Relaxed surfaces of GeTa2O6 (C2/c)

Miller indices refer to the conventional cell with roughly a = 17.9 Å, b = 4.8 Å, c = 5.5 Å, beta = 107.4°. A slab's termination, or an adsorbate's site, needn't be the most stable one. Unless it was free, the lattice is the bulk crystal's, which may come from another functional.

A (100) slab (4 Ge, 24 O and 8 Ta atoms), relaxed in r2SCAN+rVV10:
36
Lattice="4.823 0 0 0 5.5208 0 0 0 31.9919" pbc="T T F"
Ge 3.712 1.143 7.935
O 4.401 5.012 8.614
O 0.292 2.059 8.718
O 2.719 1.065 9.77
O 2.22 3.787 9.875
Ta 1.205 2.276 10.304
Ta 3.708 4.961 10.318
O 0.359 0.567 11.176
O 4.562 3.347 11.173
O 2.155 2.173 12.234
O 2.733 4.958 12.262
Ta 1.251 0.498 13.089
Ta 3.588 3.256 13.131
O 4.645 1.765 13.537
O 0.228 4.514 13.528
O 2.765 3.372 14.791
O 2.006 0.498 14.857
Ge 1.476 4.231 15.891
Ge 3.347 1.209 16.101
O 2.817 4.943 17.135
O 2.058 2.069 17.201
O 4.595 0.926 18.464
O 0.178 3.675 18.455
Ta 1.235 2.185 18.861
Ta 3.572 4.942 18.902
O 2.09 0.482 19.73
O 2.668 3.267 19.758
O 0.261 2.094 20.819
O 4.464 4.873 20.816
Ta 1.115 0.479 21.674
Ta 3.618 3.164 21.688
O 2.603 1.654 22.117
O 2.104 4.375 22.222
O 4.531 3.382 23.274
O 0.422 0.428 23.378
Ge 1.111 4.297 24.057

A (11-1) slab (10 Ge, 60 O and 20 Ta atoms), relaxed in r2SCAN+rVV10:
90
Lattice="7.3308 0 0 -3.6957 8.546 0 0 0 34.062" pbc="T T F"
O -1.014 6.044 7.288
Ge -1.781 7.768 7.732
O 3.959 6.914 8.267
O 0.17 3.669 8.577
O 1.427 6.002 8.806
Ta -0.44 5.45 8.918
Ta 3.176 5.651 9.333
O 4.98 4.588 9.4
O -1.021 7.278 9.571
O 1.328 1.124 9.682
O 2.695 3.65 9.721
Ta 0.794 2.814 10.191
O 6.228 2.422 10.519
Ta 4.441 2.973 10.523
O 3.905 1.152 10.683
O 0.184 4.808 10.953
Ge -1.468 8.543 10.958
O 3.246 6.189 11.095
Ge 5.545 0.105 11.586
O 1.37 2.518 12.026
O 4.299 3.737 12.197
O 0.653 7.342 12.226
O -1.791 6.062 12.561
Ta 0.043 5.661 12.689
Ta 3.665 5.758 12.968
O 5.371 1.239 13.118
O 1.909 4.857 13.233
O -0.529 3.726 13.543
O 3.263 7.402 13.627
Ta 1.345 2.866 13.919
Ta 5.067 2.837 13.978
O 3.159 2.514 14.245
O 0.74 1.212 14.515
O 4.385 4.836 14.612
O 0.039 6.059 14.707
Ge 3.149 8.499 15.185
Ge -0.885 8.424 15.521
O 5.522 2.373 15.723
O 1.188 3.736 15.809
O -2.53 7.391 15.889
O 2.435 6.097 16.238
Ta 0.535 5.589 16.423
Ta 4.234 5.641 16.453
O -1.256 4.768 16.89
O 2.437 1.124 17.02
O -0.006 7.365 17.042
O 3.688 3.722 17.172
Ta 5.528 2.849 17.609
Ta 1.896 2.901 17.639
O -0.004 2.393 17.824
O 4.962 1.099 18.173
O 1.243 4.753 18.253
O 4.24 6.117 18.339
Ge 3.316 0.066 18.541
Ge 2.917 8.537 18.877
O 2.392 2.431 19.355
O 5.378 3.654 19.45
O 1.691 7.278 19.547
O -0.728 5.976 19.817
Ta 1.086 5.623 20.143
Ta 4.695 5.653 20.084
O 6.499 1.087 20.435
O 2.96 4.763 20.519
O 0.523 3.632 20.829
O -2.939 7.251 20.944
Ta 6.097 2.732 21.094
Ta 2.389 2.829 21.373
O 4.223 2.428 21.501
O 1.779 1.147 21.836
O -1.867 4.753 21.865
O 1.061 5.972 22.036
Ge -3.114 8.384 22.476
O -0.814 2.301 22.967
O 2.247 3.682 23.109
Ge 0.203 8.493 23.104
O -1.473 7.338 23.379
Ta -2.009 5.517 23.539
O 3.534 6.068 23.543
Ta 1.638 5.676 23.871
O -0.263 4.84 24.341
O 1.104 7.365 24.38
O 3.452 1.211 24.491
Ta -0.745 2.839 24.729
O 4.782 3.902 24.662
Ta 2.872 3.039 25.144
O 1.004 2.488 25.256
O 2.261 4.82 25.485
O 5.803 1.576 25.795
Ge 4.212 0.721 26.33
O 3.445 2.446 26.774

A (31-1) slab (8 Ge, 48 O and 16 Ta atoms), relaxed in r2SCAN+rVV10:
72
Lattice="7.3308 0 0 0.462 9.2755 0 0 0 27.8789" pbc="T T F"
Ge 5.635 1.604 7.496
O 6.425 5.14 7.508
O 2.657 5 7.789
O 0.394 7.396 7.902
O 4.436 0.407 8.236
O 4.804 3.088 8.235
Ta 4.727 4.993 8.336
Ta 0.903 5.358 8.336
O 4.344 6.92 8.286
O 6.871 0.982 9.193
O 2.382 8.817 9.164
O 0.64 3.75 9.279
Ta 0.539 8.405 9.438
Ta 4.208 8.443 9.378
O 1.213 6.36 9.902
O 5.23 5.138 10.119
O 6.06 7.805 10.251
Ge 6.864 2.644 10.354
Ge 2.818 2.904 10.955
O 3.789 0.352 11.062
O 3.605 7.024 11.075
O 1.149 1.935 11.468
O 1.167 8.369 11.483
Ta 5.477 6.43 11.664
O 2.308 4.538 11.781
Ta 1.898 6.352 11.81
O 7.267 6.068 12.096
O 6.126 0.943 12.456
Ta 0.596 0.595 12.758
Ta 4.213 0.585 12.827
O 3.691 2.461 12.76
O 5.005 5.048 12.947
O 5.352 7.89 13.039
O 2.258 6.62 13.622
O 2.912 9.254 13.563
Ge 6.685 4.41 13.926
Ge 3.6 4.062 13.953
O 0.696 1.852 14.257
O 0.504 8.493 14.316
O 4.933 0.581 14.84
O 5.28 3.424 14.932
O 6.594 6.01 15.119
Ta 2.358 7.877 15.121
Ta 6.072 7.887 15.052
O 4.159 7.528 15.423
O 3.018 2.404 15.783
Ta 1.056 2.12 16.069
O 0.646 3.934 16.098
Ta 4.808 2.042 16.215
O 1.787 0.103 16.396
O 1.805 6.537 16.411
O 6.679 1.448 16.804
O 6.496 8.12 16.817
Ge 7.467 5.568 16.923
Ge 3.42 5.828 17.525
O 4.225 0.666 17.628
O 5.054 3.333 17.76
O 1.741 2.112 17.977
Ta 2.415 0.067 18.441
Ta 6.077 0.028 18.501
O 2.314 4.722 18.6
O 3.414 7.489 18.686
O 1.034 8.93 18.715
Ta 2.051 3.114 19.543
Ta 5.558 3.479 19.543
O 5.94 1.551 19.593
O 5.481 5.384 19.644
O 5.849 8.065 19.643
O 2.56 1.075 19.977
O 0.297 3.472 20.09
O 3.859 3.331 20.371
Ge 4.65 6.867 20.383

A (11-2) slab (10 Ge, 60 O and 20 Ta atoms), relaxed in r2SCAN+rVV10:
90
Lattice="9.3109 0 0 4.1589 10.3067 0 0 0 26.8218" pbc="T T F"
O 4.157 3.182 7.008
Ge 3.646 4.962 7.044
O 5.333 0.241 7.343
O 7.577 8.766 7.525
Ta 4.641 1.803 8.156
Ta 9.438 8.804 8.245
O 9.167 6.883 8.331
O 4.771 9.258 8.398
O 4.516 5.497 8.489
O 2.986 0.882 8.59
O 11.273 8.744 8.575
O 6.522 2.282 8.684
Ta 6.507 9.37 8.957
O 9.204 4.343 9.258
Ge 9.732 2.574 9.524
O 6.576 7.225 9.497
Ta 8.176 5.854 9.579
Ge 12.646 9.391 9.673
O 4.496 2.617 9.924
O 8.651 9.29 9.874
O 6.6 4.714 10.106
Ta 5.022 6.148 10.221
O 3.691 7.496 10.366
Ta 6.549 2.695 10.54
O 1.785 2.973 10.781
O 6.265 0.827 10.933
O 5.972 9.725 10.853
O 8.387 2.626 11.097
O 3.942 4.881 11.143
O 8.625 6.399 11.258
Ge 11.393 6.738 11.457
Ta 3.467 3.019 11.57
O 10.667 8.475 11.626
Ta 9.418 9.791 11.771
O 3.637 1.036 11.971
O 5.57 3.1 12.24
O 5.85 6.639 12.151
O 7.82 8.745 12.56
Ta 6.275 10.179 12.662
Ge 9.367 3.046 12.79
O 0.684 1.169 12.949
O 3.111 6.988 13.013
Ta 7.872 6.76 13.07
O 2.788 3.407 13.291
O 7.492 4.859 13.315
O 5.7 0.038 13.531
O 5.155 8.892 13.507
O 9.535 6.764 13.809
Ta 4.775 6.992 13.752
O 7.804 2.276 13.873
Ge 8.432 0.399 14.032
Ta 6.371 3.573 14.16
O 4.827 5.007 14.261
O 2.917 0.345 14.581
O 6.796 7.113 14.671
O 4.85 2.409 14.851
Ta 3.229 3.96 15.051
O 11.291 5.277 15.196
Ta 5.021 0.426 15.251
Ge 10.565 7.014 15.364
O 4.021 7.353 15.564
O 9.411 0.82 15.725
O 8.705 8.871 15.679
O 2.223 2.619 15.889
O 6.703 0.472 16.041
O 6.674 4.027 15.969
Ta 1.939 0.75 16.282
O 8.955 6.256 16.456
Ta 7.624 7.604 16.601
O 6.046 9.038 16.716
O 3.992 0.829 16.897
O 3.996 4.462 16.948
Ge 9.311 4.361 17.149
Ta 4.471 7.898 17.243
Ge 8.066 0.871 17.297
O 6.071 6.527 17.325
O 12.753 9.409 17.564
Ta 6.139 4.382 17.865
O 1.966 1.163 18.138
O 5.502 2.564 18.232
O 10.685 5.007 18.247
O 8.13 8.255 18.333
O 7.876 4.494 18.424
O 3.48 6.869 18.491
Ta 3.209 4.948 18.577
Ta 3.847 1.643 18.666
O 5.07 4.986 19.297
O 3.155 3.204 19.479
O 4.33 0.263 19.813
Ge 9.001 8.79 19.778

A (11-2) slab (16 Ge, 96 O and 32 Ta atoms), relaxed in r2SCAN+rVV10:
144
Lattice="9.3109 0 0 4.1589 10.3067 0 0 0 33.9355" pbc="T T F"
O 4.11 3.213 7.055
Ge 3.594 5.003 7.132
O 5.33 0.268 7.367
O 7.583 8.784 7.528
Ta 4.6 1.821 8.179
O 9.169 6.901 8.3
Ta 9.445 8.83 8.252
O 4.761 9.246 8.407
O 2.97 0.886 8.605
O 4.5 5.529 8.551
O 11.275 8.746 8.607
O 6.521 2.298 8.669
Ta 6.498 9.354 8.962
O 9.19 4.345 9.207
Ge 9.747 2.589 9.524
Ta 8.173 5.864 9.53
O 6.578 7.232 9.488
Ge 12.65 9.403 9.697
O 4.5 2.646 9.941
O 8.664 9.299 9.887
O 6.603 4.728 10.117
Ta 5.029 6.177 10.295
O 3.698 7.526 10.45
Ta 6.558 2.716 10.497
O 1.772 3.021 10.814
O 5.985 9.71 10.847
O 6.275 0.853 10.943
O 8.395 2.644 11.069
O 3.949 4.897 11.188
O 8.655 6.409 11.202
Ge 11.401 6.769 11.543
Ta 3.453 3.038 11.611
O 10.68 8.514 11.694
Ta 9.42 9.828 11.78
O 3.626 1.051 11.95
O 5.571 3.096 12.244
O 5.878 6.65 12.163
O 7.832 8.743 12.55
Ta 6.265 10.187 12.659
Ge 9.397 3.012 12.769
O 0.675 1.155 12.875
Ta 7.874 6.774 12.984
O 7.52 4.851 13.245
O 3.078 6.986 13.151
O 2.858 3.418 13.351
O 5.175 8.88 13.489
O 5.611 0.094 13.557
O 9.549 6.732 13.738
O 7.8 2.259 13.837
Ta 4.782 7 13.857
Ge 8.389 0.354 14.032
Ta 6.396 3.571 14.041
O 4.861 5.006 14.248
O 2.916 0.367 14.561
O 6.843 7.084 14.645
O 4.866 2.457 14.903
Ta 3.329 3.922 15.165
Ge 10.697 7.083 15.178
Ta 4.933 0.484 15.273
O 11.262 5.222 15.31
O 9.442 0.713 15.567
O 4.211 7.364 15.641
O 8.759 8.888 15.685
O 2.23 2.603 15.918
O 6.796 4.07 15.875
O 6.652 0.51 16.004
Ta 1.856 0.704 16.285
O 9.07 6.298 16.367
Ge 9.603 4.403 16.456
Ta 7.67 7.589 16.482
O 6.095 9.025 16.643
O 4.196 4.371 16.925
O 3.88 0.796 17.01
O 6.14 6.449 17.292
Ge 7.784 0.764 17.479
Ta 4.565 7.886 17.454
O 12.476 9.176 17.568
Ta 6.22 4.464 17.651
O 10.735 4.658 17.932
O 5.846 2.565 18.017
O 1.28 1.098 18.061
O 3.477 6.586 18.251
O 8.024 8.11 18.295
O 7.945 4.455 18.369
O 10.285 10.252 18.625
Ta 3.143 4.684 18.662
Ta 4.747 1.246 18.77
Ge 10.849 8.391 18.757
O 3.21 2.711 19.033
O 5.392 8.39 19.29
O 5.16 4.8 19.374
O 3.215 0.162 19.687
Ta 1.681 1.597 19.895
Ge 8.998 4.814 19.904
O 9.587 2.909 20.099
Ta 7.453 8.474 20.079
O 11.997 8.742 20.197
O 2.465 5.074 20.378
O 7.06 6.595 20.446
O 5.219 1.75 20.585
O 0.557 0.316 20.69
O 9.157 8.488 20.785
Ta 4.361 8.701 20.951
O 7.401 4.012 21.061
Ge 7.99 2.156 21.166
Ta 5.97 5.287 21.276
O 4.403 6.731 21.386
O 2.505 2.072 21.691
O 6.358 8.825 21.773
O 4.45 4.117 21.985
Ta 2.815 5.646 22.156
O 10.866 6.96 22.241
Ta 4.623 2.13 22.324
Ge 10.145 8.706 22.393
O 4.128 0.271 22.747
O 12.891 9.065 22.734
O 8.992 2.524 22.866
O 1.801 4.314 22.992
O 6.305 2.147 23.121
O 6.251 5.765 23.088
Ta 1.518 2.451 23.438
O 8.537 7.949 23.486
Ta 7.207 9.297 23.641
O 1.473 0.44 23.819
O 3.576 2.522 23.994
O 3.571 6.176 24.048
Ge 8.897 6.071 24.238
Ge 7.64 2.579 24.411
O 5.657 8.243 24.447
Ta 4.062 9.61 24.406
O 8.197 0.823 24.729
Ta 5.737 6.121 24.973
O 1.556 2.87 25.267
O 5.106 4.282 25.33
O 10.271 6.729 25.329
O 7.735 9.945 25.385
O 7.474 6.229 25.529
O 12.378 8.573 25.636
Ta 2.791 6.644 25.684
Ta 3.476 3.346 25.756
O 4.652 6.69 26.407
O 2.746 4.9 26.568
Ge 4.482 0.165 26.803
O 3.966 1.955 26.88

A (22-1) slab (10 Ge, 60 O and 20 Ta atoms), relaxed in r2SCAN+rVV10:
90
Lattice="9.3109 0 0 4.5704 11.1486 0 0 0 28.6156" pbc="T T F"
Ge 5.047 10.775 7.83
O 6.806 10.463 8.261
O 9.335 1.223 8.579
O 10.101 6.703 8.904
O 6.434 1.739 9.088
O 9.006 4.073 9.343
Ge 2.683 6.444 9.269
Ta 8.158 2.411 9.509
Ta 8.086 10.352 9.667
O 9.786 9.619 9.783
O 3.938 0.952 9.968
O 7.459 6.228 10.07
Ta 9.291 5.795 10.286
O 12.045 8.008 10.365
O 6.567 3.675 10.525
Ta 5.227 2.268 10.654
O 11.243 5.417 10.792
O 3.813 3.328 11.11
O 4.678 5.822 11.075
O 7.221 9.555 11.064
O 8.47 1.819 11.212
Ta 10.916 9.005 11.375
Ta 6.421 5.425 11.535
O 9.332 7.619 11.521
O 11.982 10.527 11.692
Ge 1.729 1.525 11.976
Ge 3.281 4.939 12.094
O 8.522 4.907 12.08
O 5.791 1.4 12.208
O 6.807 7.075 12.538
Ta 7.958 8.546 12.646
O 9.364 10.018 12.681
Ta 7.849 0.931 12.843
O 1.276 3.089 12.849
O 5.909 4.463 13.119
O 0.333 0.502 13.224
O 3.023 0.99 13.243
O 11.366 8.228 13.16
O 7.797 2.672 13.737
Ta 9.335 4.145 13.717
O 6.518 9.393 13.682
Ge 4.935 8.147 13.826
Ta 4.686 0.498 13.882
O 10.401 5.684 13.97
O 6.792 0.045 14.263
O 8.765 7.827 14.353
O 5.156 2.188 14.645
Ta 10.87 7.374 14.734
Ge 5.881 10.874 14.789
Ta 6.221 3.726 14.899
O 7.76 5.2 14.879
O 4.298 9.627 14.934
O 3.222 6.882 15.372
O 5.913 7.37 15.391
O 9.647 3.409 15.497
O 8.761 10.792 15.456
O 4.97 4.783 15.767
Ta 7.708 6.941 15.772
O 10.763 9.003 15.935
Ta 12.169 10.474 15.969
O 8.749 0.797 16.078
O 9.765 6.472 16.408
Ge 2.964 2.933 16.521
O 7.035 2.965 16.536
Ge 4.517 6.346 16.64
O 8.145 8.494 16.924
O 6.224 0.253 17.095
Ta 9.135 2.447 17.081
Ta 9.211 10.016 17.241
O 7.087 6.053 17.403
O 1.567 2.05 17.541
O 2.433 4.544 17.505
O 12.906 9.465 17.551
O 4.313 2.455 17.824
Ta 10.33 5.604 17.962
O 8.99 4.197 18.09
Ta 6.265 2.076 18.329
O 8.082 11.012 18.25
O 8.097 1.644 18.546
O 11.619 6.92 18.647
O 10.341 9.402 18.832
Ta 12.041 8.669 18.949
Ta 7.399 5.461 19.107
Ge 3.563 1.428 19.346
O 6.55 3.799 19.273
O 9.123 6.133 19.527
O 5.455 1.169 19.712
O 6.222 6.649 20.036
O 4.01 8.558 20.354
Ge 5.77 8.246 20.785

A (10-1) slab (16 Ge, 96 O and 32 Ta atoms), relaxed in r2SCAN+rVV10:
144
Lattice="9.646 0 0 0 17.0921 0 0 0 25.9415" pbc="T T F"
Ge 5.648 0.204 6.874
O 1.204 5.433 6.942
Ge 6.409 8.751 6.874
O 1.207 13.979 6.942
O 6.009 6.999 7.25
O 6.048 15.545 7.25
O 7.093 1.062 7.624
O 4.965 9.608 7.624
O 2.136 2.895 8.059
O 4.872 3.983 8.141
O 0.276 11.441 8.059
O 7.186 12.529 8.141
O 8.98 3.396 8.176
O 3.078 11.942 8.176
Ta 0.969 4.533 8.384
Ta 1.442 13.079 8.384
Ta 5.701 5.633 8.521
Ta 6.357 14.179 8.521
Ta 8.097 1.948 8.925
Ta 3.961 10.494 8.925
O 4.35 1.234 9.233
O 7.707 9.78 9.233
Ta 3.55 2.938 9.257
Ta 8.507 11.484 9.257
O 9.37 0.81 9.508
O 7.209 5.335 9.499
O 2.687 9.356 9.508
O 4.848 13.881 9.499
O 2.565 4.808 9.579
O 0.112 5.877 9.577
O 9.493 13.354 9.579
O 2.299 14.424 9.577
O 4.584 6.455 9.673
O 7.474 15.002 9.673
Ge 5.474 0.15 10.343
Ge 6.583 8.696 10.343
O 7.027 2.494 10.379
O 5.03 11.04 10.379
Ge 1.094 0.034 10.565
Ge 1.318 8.58 10.565
O 2.289 2.462 10.755
O 0.122 11.008 10.755
O 4.591 3.84 10.878
O 7.466 12.386 10.878
Ta 8.569 5.592 11.002
Ta 3.488 14.138 11.002
Ta 3.441 5.705 11.138
Ta 8.616 14.251 11.138
O 9.44 3.826 11.163
O 2.486 7.273 11.189
O 7.834 7.493 11.159
O 2.618 12.372 11.163
O 9.571 15.819 11.189
O 4.224 16.039 11.159
O 5.171 1.241 11.918
O 6.886 9.787 11.918
Ta 6.045 2.994 11.991
Ta 6.012 11.54 11.991
O 6.992 4.805 12.083
O 5.065 13.351 12.083
O 0.373 1.141 12.179
Ta 1.166 2.896 12.176
O 2.038 9.687 12.179
Ta 1.245 11.442 12.176
O 2.163 4.797 12.367
O 4.72 6.182 12.421
O 0.248 13.343 12.367
O 7.337 14.728 12.421
O 9.511 6.182 12.616
O 2.547 14.728 12.616
Ge 8.277 8.441 12.816
Ge 3.78 16.987 12.816
Ge 8.603 0.17 13.125
Ge 3.454 8.716 13.125
O 7.37 2.429 13.325
O 4.688 10.975 13.325
O 2.514 2.429 13.52
O 9.543 10.975 13.52
O 5.071 3.815 13.575
O 6.986 12.361 13.575
Ta 6.068 5.715 13.765
O 6.861 7.47 13.762
Ta 5.989 14.261 13.765
O 5.196 16.016 13.762
O 0.242 3.806 13.859
O 2.169 12.352 13.859
Ta 1.189 5.617 13.951
O 2.063 7.37 14.023
Ta 1.223 14.163 13.951
O 0.348 15.916 14.023
O 9.046 1.119 14.783
O 4.748 1.338 14.752
Ta 3.793 2.906 14.804
O 7.441 4.785 14.778
O 3.011 9.665 14.783
O 7.309 9.884 14.752
Ta 8.264 11.452 14.804
O 4.617 13.331 14.778
Ta 8.311 3.019 14.94
Ta 3.746 11.565 14.94
O 2.643 4.772 15.064
O 9.414 13.318 15.064
O 4.945 6.149 15.186
O 7.112 14.695 15.186
Ge 5.917 0.031 15.376
Ge 6.141 8.577 15.376
O 0.207 6.117 15.563
Ge 1.76 8.461 15.599
O 2.204 14.663 15.563
Ge 0.651 17.007 15.599
O 2.651 2.156 16.269
O 9.407 10.702 16.269
O 7.122 2.734 16.364
O 0.025 3.276 16.443
O 4.67 3.803 16.362
O 7.51 7.801 16.433
O 4.935 11.28 16.364
O 2.386 11.822 16.443
O 7.388 12.349 16.362
O 4.547 16.347 16.433
Ta 3.684 5.673 16.684
O 2.884 7.377 16.709
Ta 8.373 14.219 16.684
O 9.173 15.923 16.709
Ta 8.784 6.663 17.017
Ta 3.274 15.209 17.017
Ta 1.534 2.978 17.421
Ta 0.878 11.524 17.421
Ta 6.265 4.079 17.557
Ta 5.792 12.625 17.557
O 2.363 4.628 17.8
O 7.901 5.215 17.765
O 0.049 13.174 17.8
O 4.157 13.762 17.765
O 5.099 5.717 17.883
O 6.959 14.263 17.883
O 0.142 7.549 18.317
O 2.27 16.095 18.317
O 1.225 1.612 18.692
O 1.186 10.158 18.692
O 6.03 3.178 19
O 6.027 11.724 19
Ge 1.586 8.407 19.068
Ge 0.825 16.953 19.068

A (31-2) slab (10 Ge, 60 O and 20 Ta atoms), relaxed in r2SCAN+rVV10 with the first 36 atoms held:
90
Lattice="9.287 0 0 -4.1217 10.3216 0 0 0 28.0509" pbc="T T F"
O 3.874 3.101 11.77
O 3.92 5.976 11.839
Ta 5.392 4.615 11.9
O 6.791 5.864 12.116
O 6.523 3.033 12.198
Ge 1.006 0.365 12.389
O 4.347 8.564 12.417
O 8.649 1.354 12.502
Ta 1.92 6.004 12.622
Ta 6.844 1.403 13.055
O 0.115 6.053 13.175
Ge -1.529 7.042 13.288
O 0.296 9.165 13.26
O 2.241 4.374 13.479
O 1.973 1.543 13.56
O 4.844 1.431 13.838
Ta 3.372 2.792 13.777
O 4.89 4.306 13.907
O 2.622 7.108 14.144
O 2.667 9.984 14.213
Ta 4.14 8.622 14.274
O -3.748 9.871 14.49
O 5.271 7.04 14.572
O 7.216 2.249 14.791
Ge -0.246 4.372 14.763
O -1.891 5.361 14.876
Ta 0.668 10.011 14.996
Ta 5.591 5.41 15.429
O -1.137 10.06 15.548
O 3.165 2.851 15.634
Ge 1.341 0.728 15.661
O 0.72 5.551 15.934
O 0.989 8.381 15.853
O 3.592 5.438 16.212
Ta 2.12 6.8 16.151
O 3.637 8.313 16.281
O 6.419 3.349 7.39
Ge 7.978 2.28 7.599
O 6.917 0.717 7.658
O 3.923 4.984 7.717
O 0.81 5.347 8.049
Ta 4.941 3.64 8.434
O 2.877 3.232 8.98
Ta 2.256 5.224 8.989
O 4.858 1.815 9.327
O 3.063 6.939 9.256
Ta 6.542 0.415 9.443
O 1.101 9.386 9.509
O 7.793 2.048 9.704
O 3.842 9.536 9.886
O 5.538 4.504 9.998
Ge -1.853 6.618 10.099
O 5.81 7.504 10.173
Ta 3.136 1.971 10.451
Ta 4.038 7.807 10.617
O 1.267 1.894 10.774
O 1.642 5.161 10.841
O 3.374 0.239 11.02
Ge -0.417 2.913 10.978
O -0.88 7.791 11.204
Ta 0.544 9.053 11.369
O 6.079 0.363 11.567
O 2.007 7.769 11.554
O 5.554 0.73 16.484
O 5.505 3.645 16.496
Ta 6.968 2.361 16.682
O -0.896 3.623 16.847
O 8.26 0.854 17.031
Ge -1.358 8.501 17.072
O 5.869 6.253 17.21
O -3.043 9.521 17.277
Ta 3.473 3.607 17.434
Ta 4.376 9.443 17.6
O 1.702 3.91 17.878
Ge 0.077 4.797 17.952
O 1.974 6.911 18.053
O 3.67 1.878 18.165
O -0.282 9.367 18.346
O 6.41 2.028 18.542
Ta 5.091 0.677 18.607
O 2.654 9.599 18.723
O 4.449 4.475 18.795
Ta 5.256 6.19 19.061
O 4.634 8.182 19.071
Ta 2.57 7.774 19.617
O 6.701 6.067 20.002
O 3.589 6.43 20.334
O 4.716 0.376 20.393
Ge -0.466 9.134 20.452
O 1.093 8.066 20.661

A (42-1) slab (10 Ge, 60 O and 20 Ta atoms), relaxed in r2SCAN+rVV10:
90
Lattice="9.287 0 0 -1.9817 11.885 0 0 0 27.3872" pbc="T T F"
O 6.735 4.094 7.424
O 5.1 9.107 8.227
Ge 6.913 9.734 8.228
O 1.171 10.414 8.179
Ta 5.637 4.416 8.706
O 5.383 6.317 8.681
O 4.434 2.885 8.763
O 3.714 11.609 9.401
O 6.529 11.113 9.459
Ta 5.007 7.927 9.635
Ta 1.884 11.154 9.572
O 3.191 7.347 9.937
O 6.953 8.445 9.897
O 3.027 0.93 9.975
O 6.621 4.094 10.311
O 3.66 4.622 10.367
Ta 3.606 2.696 10.487
Ge -0.196 5.256 10.482
Ta 5.182 11.443 10.641
O 7.397 1.469 10.931
O 4.545 9.532 10.996
O 1.796 9.949 11.04
Ge -1.031 8.537 11.194
Ta 3.21 6.183 11.466
O 8.061 6.541 11.505
O 5.197 6.733 11.501
O 1.959 2.748 11.554
O 1.361 5.517 11.581
O 4.947 2.414 11.779
Ta 7.022 3.058 11.866
O -0.549 3.877 11.867
Ge 1.464 0.751 12.208
O 6.3 11.138 12.277
O 3.594 11.606 12.323
Ta 3.021 9.607 12.481
O 2.854 7.74 12.58
O 6.996 8.517 12.789
Ge 1.245 3.966 12.877
Ta 6.663 6.609 12.872
O 6.199 4.613 13.039
O 3.531 5.074 13.084
O 3.072 0.829 13.233
Ta 4.891 1.093 13.518
O 0.372 1.52 13.539
O 6.807 1.956 13.535
O 1.768 9.838 13.848
O 4.62 9.401 13.852
Ta 6.536 10.264 13.869
O -0.932 10.529 14.154
O 7.896 6.283 14.304
O 5.228 6.745 14.348
Ta 4.764 4.748 14.515
Ge 0.895 7.392 14.51
O 4.431 2.84 14.598
O 8.573 3.618 14.807
Ta 8.406 1.751 14.906
O 5.127 0.22 15.11
O 5.851 11.636 15.064
Ge 0.676 10.606 15.179
O 2.689 7.48 15.52
Ta 4.405 8.299 15.522
O 6.48 8.944 15.608
O 0.779 5.841 15.806
O 0.181 8.609 15.833
O 6.23 4.624 15.886
O 3.366 4.816 15.882
Ta 8.217 5.174 15.921
Ge 3.171 2.821 16.193
O 0.344 1.408 16.347
O 6.882 1.826 16.391
O 4.03 9.889 16.456
Ta 4.264 11.799 16.746
Ge 2.336 6.101 16.905
Ta 7.821 8.662 16.9
O 7.767 6.735 17.02
O 4.806 7.264 17.077
O 8.236 4.011 17.45
O -0.887 10.427 17.412
O 4.474 2.913 17.49
Ta 0.256 0.203 17.816
Ta 6.42 3.431 17.752
O 4.898 0.245 17.928
O 5.731 11.634 17.986
O 6.993 8.472 18.624
O 6.044 5.041 18.706
Ta 5.79 6.942 18.681
O 0.969 0.943 19.208
Ge 4.514 1.624 19.16
O 6.327 2.251 19.16
O 4.692 7.263 19.963
